Relaxed surfaces of Hg2Al2SiLi4S9 (C2)

Miller indices refer to the conventional cell with roughly a = 12.1 Å, b = 5.5 Å, c = 11.8 Å, beta = 108.4°. A slab's termination, or an adsorbate's site, needn't be the most stable one. Unless it was free, the lattice is the bulk crystal's, which may come from another functional.

A (001) slab (2 Al, 2 Hg, 4 Li, 9 S and 1 Si atoms), relaxed in r2SCAN with the first 7 atoms held:
18
Lattice="5.5829 0 0 -2.7914 6.0204 0 0 0 24.5095" pbc="T T F"
Li 4.162 0.794 10.522
S 2.838 4.913 10.978
Li 1.4 3.088 11.706
S 3.008 1.449 12.551
Hg -1.27 5.53 12.863
S 0.084 3.482 13.852
Al 4.155 1.843 14.391
S 3.106 3.862 7.612
Li 1.491 5.466 7.62
Li 1.62 2.271 8.509
S 2.528 0.136 8.903
Si -1.39 4.4 9.332
S -0.181 2.765 9.921
S 2.549 6.016 15.052
Al 1.306 4.162 15.653
S 2.925 2.624 16.16
Hg 2.179 0.42 16.759
S 0.134 4.355 17.514

A (100) slab (4 Al, 4 Hg, 8 Li, 18 S and 2 Si atoms), relaxed in r2SCAN:
36
Lattice="5.5829 0 0 0 11.665 0 0 0 24.1778" pbc="T T F"
S 0.206 0.232 6.961
S 0.268 8.184 6.984
S 5.267 4.178 7.311
Li 1.202 5.981 7.435
Li 1.249 2.377 7.481
Al 1.045 10.067 7.735
Hg 4.33 7.763 8.874
Hg 4.59 0.632 9.13
Si 4.258 4.177 9.136
S 2.91 2.481 9.234
S 2.844 5.853 9.18
S 2.652 10.018 9.279
S 5.448 4.22 10.873
Li 1.381 6.093 11.141
Li 1.437 2.408 11.23
S 0.081 8.243 11.226
Al 1.401 10.099 11.211
S 0.222 0.301 11.283
Li 4.229 4.283 12.947
S 3.014 6.391 12.895
Li 4.172 0.599 13.037
Al 4.193 8.257 12.966
S 2.872 10.113 12.952
S 2.656 2.471 13.304
S 0.119 4.21 14.943
S 5.443 8.339 14.898
S 0.053 0.839 14.998
Si 1.467 2.514 15.042
Hg 1.798 6.059 15.048
Hg 1.539 10.594 15.304
Al 3.837 8.289 16.442
Li 3.994 0.71 16.743
Li 4.04 4.314 16.697
S 2.476 2.513 16.867
S 2.997 6.46 17.216
S 3.059 10.173 17.194

A (11-3) slab (8 Al, 8 Hg, 16 Li, 36 S and 4 Si atoms), relaxed in r2SCAN with the first 25 atoms held:
72
Lattice="6.636 0 0 -3.3125 17.8156 0 0 0 26.7725" pbc="T T F"
Li 0.839 5.878 12.306
Hg 4.178 7.69 12.326
Li 4.232 3.935 12.355
Al 0.9 9.968 12.447
Al 4.191 11.934 12.41
Li 4.165 0.141 12.51
Si 0.851 1.989 12.472
Li -2.415 15.972 12.593
Hg 0.78 13.989 12.712
S 1.89 3.809 13.044
S 5.485 2.048 13.098
S -1.29 10.084 13.131
S 1.879 0.298 13.17
S 1.751 8.027 13.326
S 2.068 11.742 13.258
S -1.605 13.772 13.289
S 5.312 5.811 13.446
S 1.961 16.014 13.498
Li 1.884 -0.001 15.543
Li 5.127 1.942 15.494
Hg 1.829 3.754 15.514
Al 5.187 6.032 15.635
Al 1.843 7.998 15.598
Li -1.496 14.021 15.698
Si 1.826 15.869 15.66
S 3.246 6.011 7.084
S -1.591 14.377 7.464
S 0.609 17.68 8.488
Al -0.406 15.686 8.843
Li 3.083 2.206 9.128
Si 3.161 5.873 9.078
Li -0.126 7.678 9.112
Al 3.742 14.163 9.26
Li -0.201 4.236 9.449
Li 3.25 9.777 9.507
Hg 5.989 0.372 9.554
S 1.364 14.323 9.687
Hg 0.373 12.108 9.801
S 4.241 7.689 9.851
S 4.152 4.147 9.956
S 1.211 6.009 9.989
S 4.235 12.072 10.119
S 0.942 9.801 10.183
S 0.903 2.072 10.268
S -2.155 16.002 10.295
Li 1.881 12.007 15.883
Hg -1.648 10.267 16.142
S 2.987 6.144 16.331
S -0.308 7.85 16.349
S -0.17 15.949 16.256
S 2.921 17.66 16.253
S 2.866 14.205 16.37
S -0.636 4.086 16.497
S 2.931 1.864 16.634
S 2.647 9.798 16.585
S -0.328 12.172 16.732
Hg 5.255 0.215 18.415
Li -0.245 8.222 18.728
Li 2.525 13.702 18.735
Li -0.367 15.71 18.701
Al 2.566 1.915 18.84
Al -0.685 4.053 18.769
Li 2.49 10.439 18.994
Si -0.589 12.059 18.984
Hg 2.185 5.25 19.408
S 4.013 12.102 19.435
S 0.419 2.22 19.472
S 3.895 3.657 19.737
S -0.016 5.989 19.707
S 0.268 10.254 19.655
S 0.404 13.764 19.686
S 3.38 0.095 19.862
